Relaxed structures from a DFT study of a recoiling N atom in Si3N4; β-Si3N4 structure, off the threefold axes, bonded to 3 Si, 182-atom cell at 0 K, away from that neighbour, 54° from pointing at a bonded neighbour, 93° from the c axis, on a line that passes 0.2 Å from the N atom 4.2 Å ahead

They can include metastable forms, forms that only their symmetry keeps from distorting, and reference structures, such as a clean host or a free molecule. Many lattices were held, and may come from another functional. Learned potentials proposed many of the starting structures, and made any amorphous part.

A supercell after a recoil (104 N and 78 Si atoms), relaxed in r2SCAN:
182
Lattice="11.4032 6.5836 0 11.4032 -6.5836 2.9051 7.6021 0 -11.6204" pbc="T T T"
Si 10.062 1.31 -10.957
N 12.794 -0.122 -10.891
Si 13 1.619 -10.898
N 11.417 2.315 -10.905
N 16.236 2.262 -10.899
Si 18.787 3.992 -10.879
N 20.375 4.751 -10.867
N 14.196 -2.124 -9.453
N 18.989 -2.147 -9.477
Si 17.405 -1.452 -9.452
Si 12.821 -1.089 -9.454
Si 20.341 -1.067 -9.469
N 17.556 0.277 -9.459
N 21.422 2.063 -9.457
N 11.412 -2.1 -9.442
Si 9.822 -1.47 -9.42
N 13.853 2.007 -9.436
Si 15.426 2.744 -9.44
Si 23.015 2.737 -9.445
N 15.204 4.454 -9.427
N 17.981 4.505 -9.441
Si 16.565 5.505 -9.443
N 20.134 -0.06 -8.091
Si 16.798 -4.997 -7.991
N 20.007 -4.382 -7.993
N 15.202 -4.335 -7.995
Si 15.004 -2.619 -7.993
N 24.291 -2.031 -8.019
N 16.583 -1.909 -7.996
N 12.833 -0.181 -7.991
N 28.016 -0.136 -7.993
Si 10.034 1.156 -8
Si 17.637 1.218 -7.996
Si 25.224 1.201 -7.993
Si 13.048 1.531 -7.981
Si 20.545 1.603 -8.022
N 16.234 2.248 -7.989
N 23.824 2.235 -8
N 18.979 2.315 -7.997
Si 18.764 4.01 -7.986
N 20.367 4.722 -7.99
N 16.611 6.448 -7.989
Si 22.589 -2.413 -7.944
N 11.438 2.144 -7.937
N 22.173 -0.994 -6.948
N 19.051 -2.102 -6.574
Si 17.447 -1.454 -6.552
Si 20.469 -1.004 -6.603
N 21.403 2.027 -6.563
N 17.64 -4.532 -6.542
Si 19.231 -3.811 -6.543
N 11.402 -2.159 -6.544
N 14.195 -2.127 -6.541
Si 9.821 -1.477 -6.517
Si 24.997 -1.477 -6.542
Si 12.789 -1.124 -6.536
N 9.997 0.239 -6.527
N 17.574 0.276 -6.54
N 25.199 0.251 -6.542
N 13.859 2.007 -6.53
Si 15.434 2.736 -6.534
Si 23.001 2.701 -6.546
N 15.21 4.45 -6.523
N 17.988 4.5 -6.525
Si 13.617 5.114 -6.529
Si 16.578 5.504 -6.531
N 21.705 -2.45 -6.358
Si 16.801 -4.998 -5.092
N 12.415 -4.364 -5.095
N 20.028 -4.42 -5.111
N 15.204 -4.336 -5.09
Si 15.011 -2.618 -5.093
N 24.191 -1.969 -5.064
N 8.979 -1.921 -5.078
N 16.601 -1.922 -5.1
N 12.816 -0.159 -5.095
N 5.205 -0.139 -5.077
N 20.379 -0.144 -5.072
Si 10.039 1.207 -5.08
Si 17.627 1.209 -5.086
Si 25.224 1.203 -5.094
Si 13.012 1.564 -5.084
Si 20.59 1.567 -5.091
N 8.633 2.217 -5.09
N 11.422 2.244 -5.07
N 16.237 2.247 -5.078
N 19.002 2.256 -5.088
Si 18.791 3.968 -5.081
N 12.789 4.668 -5.065
Si 22.641 -2.724 -4.967
Si 11.207 3.961 -5.038
N 19.024 -2.165 -3.654
N 17.639 -4.564 -3.636
Si 11.614 -3.859 -3.642
Si 19.229 -3.88 -3.64
N 21.801 -2.153 -3.575
N 11.411 -2.141 -3.639
N 14.199 -2.118 -3.642
Si 9.819 -1.467 -3.628
Si 17.432 -1.473 -3.645
Si 5.188 -1.089 -3.627
Si 12.795 -1.103 -3.641
Si 20.401 -1.114 -3.65
N 10.006 0.258 -3.631
N 17.594 0.256 -3.633
N 25.194 0.256 -3.637
N 6.238 2.029 -3.637
N 13.844 2.025 -3.635
N 21.431 2.031 -3.641
Si 7.824 2.732 -3.64
Si 15.426 2.738 -3.631
N 10.393 4.465 -3.603
N 15.212 4.452 -3.617
N 17.991 4.474 -3.629
Si 13.625 5.128 -3.621
Si 13.827 -5.372 -2.189
Si 16.8 -5.002 -2.181
N 12.425 -4.353 -2.188
N 15.208 -4.332 -2.186
Si 7.394 -2.616 -2.18
Si 15.004 -2.615 -2.186
N 8.978 -1.909 -2.179
N 16.593 -1.922 -2.191
N 20.427 -0.158 -2.189
N 5.212 -0.137 -2.178
N 12.823 -0.146 -2.197
Si 10.032 1.214 -2.182
Si 17.626 1.208 -2.183
Si 5.403 1.589 -2.182
Si 13.005 1.577 -2.186
Si 20.6 1.569 -2.191
N 8.635 2.236 -2.189
N 16.231 2.24 -2.177
N 11.415 2.256 -2.175
N 19.008 2.25 -2.183
Si 11.205 3.971 -2.159
N 12.787 4.688 -2.161
N 13.803 -6.316 -0.73
N 10.031 -4.556 -0.737
Si 11.614 -3.85 -0.739
N 6.581 -2.11 -0.729
N 11.408 -2.133 -0.742
N 14.195 -2.112 -0.737
N 19.014 -2.137 -0.742
Si 9.816 -1.455 -0.731
Si 17.419 -1.466 -0.734
Si 5.187 -1.079 -0.726
Si 12.792 -1.095 -0.746
Si 20.395 -1.096 -0.732
N 2.416 0.285 -0.727
N 9.997 0.272 -0.728
N 17.589 0.262 -0.729
N 6.25 2.023 -0.735
N 13.834 2.046 -0.735
Si 7.829 2.739 -0.736
Si 15.421 2.742 -0.73
N 10.405 4.488 -0.715
N 15.208 4.461 -0.713
Si 13.627 5.147 -0.719
Si 13.836 -5.353 0.708
N 12.422 -4.356 0.715
N 15.212 -4.317 0.724
Si 7.397 -2.622 0.714
Si 14.99 -2.598 0.733
N 8.974 -1.911 0.714
N 16.589 -1.918 0.719
N 12.798 -0.132 0.688
N 20.424 -0.143 0.717
Si 10.022 1.228 0.722
Si 17.62 1.207 0.725
Si 12.993 1.585 0.71
Si 20.596 1.578 0.715
N 16.224 2.246 0.726
N 19.003 2.248 0.716
N 11.409 2.278 0.727
N 19.04 -2.131 2.149
N 10.025 -4.56 2.169
Si 11.602 -3.855 2.158
N 14.158 -2.089 2.161
Si 17.444 -1.482 2.168
Si 20.402 -1.083 2.173
N 17.589 0.254 2.174
